Relaxed crystal structures

BaCu2O4 (Fmmm), relaxed in r2SCAN:
{"group": "Fmmm", "cell": {"a": 7.077, "b": 11.597, "c": 5.341}, "sites": [["Ba", "4a", 0, 0, 0], ["Cu", "8e", 0.25, 0.25, 0], ["O", "16k", 0.25, 0.1441, 0.25]]}

CaCu2O4 (Cmmm), relaxed in r2SCAN:
{"group": "Cmmm", "cell": {"a": 6.258, "b": 5.252, "c": 5.336}, "sites": [["Ca", "2a", 0, 0, 0], ["Cu", "4h", 0.2682, 0, 0.5], ["O", "8m", 0.25, 0.25, 0.2671]]}

BaTeO4 (C2/c), relaxed in r2SCAN:
{"group": "C2/c", "cell": {"a": 5.878, "b": 13.922, "c": 4.99, "beta": 93.29}, "sites": [["Ba", "4e", 0, 0.3329, 0.25], ["Te", "4e", 0, 0.0669, 0.25], ["O", "8f", 0.1767, 0.9601, 0.0877], ["O", "8f", 0.2132, 0.1585, 0.1629]]}

CaCu2O4 (P-1), relaxed in r2SCAN:
{"group": "P-1", "cell": {"a": 3.614, "b": 5.319, "c": 6.187, "alpha": 90.01, "beta": 62.07, "gamma": 65.51}, "sites": [["Ca", "1a", 0, 0, 0], ["Cu", "1b", 0, 0, 0.5], ["Cu", "1g", 0, 0.5, 0.5], ["O", "2i", 0.1581, 0.2052, 0.2676], ["O", "2i", 0.0489, 0.7353, 0.2907]]}
